Relaxed crystal structures

SrTh2As3 (Immm), relaxed in r2SCAN+rVV10:
{"group": "Immm", "cell": {"a": 4.29, "b": 6.059, "c": 12.947}, "sites": [["Sr", "2a", 0, 0, 0], ["Th", "4i", 0, 0, 0.3356], ["As", "2d", 0.5, 0, 0.5], ["As", "4j", 0.5, 0, 0.1755]]}

LaTh2As3 (Immm), relaxed in r2SCAN+rVV10:
{"group": "Immm", "cell": {"a": 4.269, "b": 6.044, "c": 12.835}, "sites": [["La", "2a", 0, 0, 0], ["Th", "4i", 0, 0, 0.3351], ["As", "2d", 0.5, 0, 0.5], ["As", "4j", 0.5, 0, 0.1713]]}

CaTh2As3 (Immm), relaxed in r2SCAN+rVV10:
{"group": "Immm", "cell": {"a": 4.247, "b": 5.979, "c": 12.715}, "sites": [["Ca", "2a", 0, 0, 0], ["Th", "4i", 0, 0, 0.3347], ["As", "2d", 0.5, 0, 0.5], ["As", "4j", 0.5, 0, 0.1688]]}

Th2ZnGa3 (Fmmm), relaxed in r2SCAN+rVV10:
{"group": "Fmmm", "cell": {"a": 8.488, "b": 8.464, "c": 14.67}, "sites": [["Th", "8f", 0.25, 0.25, 0.25], ["Th", "8g", 0.2476, 0, 0], ["Zn", "8i", 0, 0, 0.3336], ["Ga", "8i", 0, 0, 0.168], ["Ga", "16m", 0, 0.2473, 0.4161]]}

Th2Mg3Cd (P63/mmc), relaxed in r2SCAN+rVV10:
{"group": "P6_3/mmc", "cell": {"a": 6.108, "c": 9.457}, "sites": [["Th", "4f", "1/3", "2/3", 0.0718], ["Mg", "6h", 0.83, 0.66, 0.25], ["Cd", "2a", 0, 0, 0]]}

Th2ReAl3 (P63/mmc), relaxed in r2SCAN+rVV10:
{"group": "P6_3/mmc", "cell": {"a": 5.561, "c": 9.157}, "sites": [["Th", "4f", "1/3", "2/3", 0.0471], ["Re", "2a", 0, 0, 0], ["Al", "6h", 0.839, 0.678, 0.25]]}

ThAl2 (P63/mmc), relaxed in r2SCAN+rVV10:
{"group": "P6_3/mmc", "cell": {"a": 5.625, "c": 9.367}, "sites": [["Th", "4f", "1/3", "2/3", 0.0692], ["Al", "2a", 0, 0, 0], ["Al", "6h", 0.8312, 0.6624, 0.25]]}

Th2PdSi3 (Fmmm), relaxed in r2SCAN+rVV10:
{"group": "Fmmm", "cell": {"a": 8.216, "b": 8.553, "c": 14.157}, "sites": [["Th", "8f", 0.25, 0.25, 0.25], ["Th", "8h", 0, 0.2428, 0], ["Pd", "8i", 0, 0, 0.335], ["Si", "8i", 0, 0, 0.1674], ["Si", "16n", 0.249, 0, 0.0832]]}

LaTh2As3 (C2/m), relaxed in r2SCAN+rVV10:
{"group": "C2/m", "cell": {"a": 7.403, "b": 12.812, "c": 7.408, "beta": 109.44}, "sites": [["La", "4g", 0, 0.1664, 0], ["Th", "2b", 0, 0.5, 0], ["Th", "2c", 0, 0, 0.5], ["Th", "4h", 0, 0.3315, 0.5], ["As", "4i", 0.257, 0, 0.2566], ["As", "8j", 0.2492, 0.3356, 0.2545]]}
